Relaxed surfaces of TeNa2O4 (Pbcn)

Miller indices refer to the conventional cell with roughly a = 5.8 Å, b = 12.2 Å, c = 5.2 Å. A slab's termination, or an adsorbate's site, needn't be the most stable one. Unless it was free, the lattice is the bulk crystal's, which may come from another functional.

A (110) slab (16 Na, 32 O and 8 Te atoms), relaxed in r2SCAN:
56
Lattice="5.2137 0 0 0 13.4367 0 0 0 23.9164" pbc="T T F"
O 4.459 6.544 7.464
O 3.361 13.262 7.464
Na 3.767 2.113 7.767
Na 4.054 8.831 7.767
Na 1.296 0.48 8.132
Na 1.311 7.199 8.132
O 2.203 5.038 8.164
O 0.403 11.756 8.164
O 4.805 3.956 8.617
O 3.016 10.674 8.617
Te 3.861 5.725 9.004
Te 3.959 12.444 9.004
O 1.952 2.461 9.094
O 0.655 9.179 9.094
O 4.709 0.584 9.647
O 3.112 7.303 9.647
Te 1.266 4.095 9.666
Te 1.341 10.813 9.666
O 0.338 5.88 10.031
O 2.269 12.598 10.031
O 2.948 4.713 10.53
O 4.872 11.431 10.53
Na 3.833 2.414 10.602
Na 3.987 9.133 10.602
Na 1.237 0.905 11.226
O 0.558 3.421 11.235
Na 1.37 7.624 11.226
O 2.049 10.139 11.235
O 3.165 2.104 12.682
Na 3.844 4.62 12.69
O 4.656 8.823 12.682
Na 3.976 11.338 12.69
Na 1.226 3.11 13.314
Na 1.38 9.829 13.314
O 0.341 0.812 13.386
O 2.265 7.531 13.386
O 4.876 6.363 13.886
O 2.945 13.082 13.886
Te 3.873 1.43 14.25
O 2.102 4.94 14.27
Te 3.947 8.148 14.25
O 0.505 11.659 14.27
O 4.559 3.064 14.822
O 3.262 9.783 14.822
Te 1.352 6.518 14.912
Te 1.255 13.236 14.912
O 2.198 1.569 15.3
O 0.409 8.287 15.3
O 4.81 0.487 15.752
Na 3.903 5.045 15.784
O 3.01 7.205 15.752
Na 3.917 11.763 15.784
Na 1.16 3.412 16.149
Na 1.447 10.131 16.149
O 0.754 5.699 16.452
O 1.852 12.418 16.452

A (100) slab (16 Na, 32 O and 8 Te atoms), relaxed in r2SCAN:
56
Lattice="5.2137 0 0 0 12.1509 0 0 0 25.7464" pbc="T T F"
O 2.169 0.566 7.649
O 4.425 2.241 7.572
O 1.818 9.909 7.572
O 4.776 11.584 7.649
Na 1.284 2.536 8.387
Na 3.891 9.615 8.387
Te 3.837 0.87 8.655
Te 1.23 11.281 8.655
Na 4.001 4.079 8.783
Na 1.394 8.072 8.783
O 0.298 0.635 9.708
O 2.905 11.515 9.708
O 3.087 2.084 9.868
O 0.48 10.067 9.868
O 0.641 3.971 10.096
O 3.248 8.18 10.096
O 3.02 5.467 10.258
O 0.413 6.684 10.258
Te 1.352 5.194 11.288
Te 3.959 6.957 11.288
Na 1.445 1.601 11.431
Na 4.052 10.549 11.431
Na 4.019 3.267 11.498
Na 1.413 8.884 11.498
O 4.882 5.459 12.31
O 2.275 6.692 12.31
O 2.041 3.946 12.459
O 4.648 8.205 12.459
O 4.648 2.129 13.287
O 2.041 10.021 13.287
O 2.275 0.616 13.437
O 4.882 11.535 13.437
Na 1.413 2.809 14.249
Na 4.019 9.342 14.249
Na 4.052 4.474 14.316
Na 1.445 7.677 14.316
Te 3.959 0.882 14.458
Te 1.352 11.269 14.458
O 0.413 0.608 15.488
O 3.02 11.543 15.488
O 3.248 2.104 15.65
O 0.641 10.047 15.65
O 0.48 3.992 15.879
O 3.087 8.159 15.879
O 2.905 5.44 16.038
O 0.298 6.711 16.038
Na 1.394 1.996 16.963
Na 4.001 10.155 16.963
Te 1.23 5.205 17.091
Te 3.837 6.946 17.091
Na 3.891 3.539 17.359
Na 1.284 8.611 17.359
O 4.776 5.509 18.098
O 2.169 6.642 18.098
O 1.818 3.834 18.174
O 4.425 8.317 18.174

A (130) slab (32 Na, 64 O and 16 Te atoms), relaxed in r2SCAN:
112
Lattice="5.2137 0 0 0 21.0656 0 0 0 27.874" pbc="T T F"
O 0.553 10.264 6.958
O 2.054 20.797 6.958
Na 3.47 1.475 7.756
Na 4.35 12.008 7.756
O 1.941 7.637 8.065
O 0.665 18.17 8.065
O 3.477 3.778 8.189
Na 1.559 5.214 8.218
O 4.344 14.311 8.189
Na 1.048 15.746 8.218
Te 1.462 9.395 8.253
Te 1.144 19.928 8.253
O 3.024 10.257 8.608
O 4.797 20.79 8.608
Na 3.951 7.799 9.381
Na 3.87 18.332 9.381
O 0.604 3.085 9.521
O 2.003 13.618 9.521
O 4.876 5.769 9.577
O 2.944 16.302 9.577
O 0.428 9.343 9.769
O 2.179 19.876 9.769
Te 4.149 4.09 9.872
Te 3.671 14.623 9.872
O 3.193 2.36 10.523
O 4.628 12.892 10.523
Na 3.99 0.2 10.626
Na 3.831 10.733 10.626
O 2.464 4.767 10.666
O 0.143 15.3 10.666
Na 1.297 6.686 11.055
Na 1.31 17.219 11.055
Te 1.514 3.056 11.302
Te 1.093 13.589 11.302
O 3.179 8.465 11.516
O 4.641 18.998 11.516
O 0.774 1.405 11.722
O 5.064 4.073 11.705
O 1.833 11.938 11.722
O 2.756 14.606 11.705
Na 1.278 9.796 11.77
Na 1.329 20.329 11.77
O 0.376 7.741 12.846
O 2.231 18.274 12.846
Na 4.088 1.989 12.876
O 4.568 10.391 12.899
Na 3.732 12.522 12.876
O 3.253 20.923 12.899
O 2.236 3.322 12.992
O 0.371 13.855 12.992
Te 3.899 8.695 13.209
Te 3.921 19.228 13.209
Na 4.046 4.862 13.663
Na 3.774 15.395 13.663
O 2.989 7.016 13.843
O 4.832 17.549 13.843
O 2.225 9.403 14.031
O 0.382 19.936 14.031
Na 1.439 1.025 14.211
Na 1.167 11.558 14.211
Te 1.314 7.724 14.665
Te 1.293 18.257 14.665
O 4.843 2.564 14.882
O 2.978 13.097 14.882
Na 1.481 3.898 14.998
O 0.646 6.029 14.975
O 4.838 8.678 15.028
Na 1.126 14.43 14.998
O 1.961 16.562 14.975
O 2.983 19.211 15.028
Na 3.936 6.623 16.104
Na 3.885 17.156 16.104
O 2.457 1.813 16.169
O 3.381 4.482 16.152
O 0.15 12.346 16.169
O 4.439 15.014 16.152
O 2.035 7.954 16.358
O 0.572 18.487 16.358
Te 4.121 2.83 16.572
Te 3.7 13.363 16.572
Na 3.917 9.734 16.819
Na 3.904 20.266 16.819
O 5.071 1.12 17.209
Na 1.383 5.687 17.248
O 2.749 11.653 17.209
Na 1.224 16.219 17.248
O 0.586 3.527 17.351
O 2.021 14.06 17.351
Te 1.542 1.796 18.002
Te 1.065 12.329 18.002
O 4.786 7.076 18.105
O 3.035 17.609 18.105
O 2.269 0.117 18.297
O 0.338 10.65 18.297
O 3.211 2.802 18.353
O 4.61 13.334 18.353
Na 1.263 8.62 18.493
Na 1.344 19.153 18.493
O 2.19 6.162 19.266
O 0.417 16.695 19.266
Te 3.751 7.024 19.621
Te 4.069 17.557 19.621
Na 4.166 0.673 19.657
O 0.87 2.108 19.685
Na 3.655 11.206 19.657
O 1.737 12.641 19.685
O 3.272 8.782 19.809
O 4.548 19.315 19.809
Na 0.864 4.411 20.118
Na 1.743 14.944 20.118
O 4.661 6.155 20.916
O 3.16 16.688 20.916

A (101) slab (24 Na, 48 O and 12 Te atoms), relaxed in r2SCAN:
84
Lattice="7.7514 0 0 0 12.1509 0 0 0 27.0922" pbc="T T F"
O 6.596 3.965 7.563
O 0.387 6.415 7.816
Na 4.301 3.698 7.955
O 2.534 1.99 8.094
O 4.588 11.385 8.303
Na 7.269 1.84 8.525
Na 7.298 8.494 8.56
Na 3.482 9.443 8.552
O 1.91 11.536 8.675
Te 3.574 0.666 8.834
Te 7.182 5.203 8.786
O 5.005 1.793 9.173
O 5.337 5.49 9.359
O 5.164 8.237 9.399
O 0.073 3.99 10.018
O 0.139 9.957 10.233
O 7.327 6.684 10.303
Na 1.783 2.69 10.526
Na 5.556 10.453 10.484
Te 1.504 11.184 10.528
O 0.201 0.584 10.586
O 2.996 0.501 10.675
Na 5.556 3.344 10.686
Te 5.472 6.996 10.748
O 2.823 9.894 10.736
Na 1.55 7.623 10.95
O 3.595 6.665 11.235
O 3.438 3.874 11.349
O 5.629 5.481 12.108
O 5.765 8.248 12.073
O 6.357 2.156 12.363
O 1.165 11.401 12.479
Te 7.637 0.836 12.55
Na 3.825 1.678 12.557
Na 7.663 4.349 12.59
Te 3.754 5.174 12.615
Na 3.685 8.958 12.584
Na 7.552 9.428 12.552
O 6.16 11.581 12.582
O 1.31 1.991 12.768
O 1.864 5.469 13.096
O 1.585 8.205 13.145
O 4.136 3.946 13.947
O 3.857 6.682 13.996
O 4.41 10.159 14.324
O 7.311 0.57 14.51
Na 5.919 2.723 14.54
Na 2.036 3.193 14.508
Te 1.967 6.977 14.477
Na 5.809 7.802 14.502
Na 1.895 10.473 14.535
Te 5.834 11.315 14.542
O 4.555 0.75 14.613
O 7.115 9.995 14.73
O 7.706 3.903 15.019
O 0.091 6.67 14.984
O 2.283 8.277 15.743
O 2.126 5.486 15.857
Na 4.17 4.528 16.142
Te 0.248 5.155 16.344
O 2.898 2.257 16.356
Na 0.164 8.807 16.406
O 2.724 11.649 16.417
O 5.52 11.566 16.506
Te 4.216 0.967 16.564
Na 0.165 1.698 16.608
Na 3.937 9.461 16.566
O 6.144 5.467 16.79
O 5.581 2.194 16.86
O 5.648 8.161 17.074
O 0.556 3.914 17.693
O 0.383 6.661 17.733
O 0.715 10.358 17.919
Te 6.289 6.948 18.306
Te 2.146 11.485 18.258
O 3.811 0.614 18.417
Na 2.238 2.708 18.54
Na 6.174 3.657 18.533
Na 6.202 10.311 18.567
O 1.132 0.766 18.789
O 3.186 10.161 18.998
Na 1.42 8.453 19.137
O 5.334 5.736 19.276
O 6.876 8.186 19.529
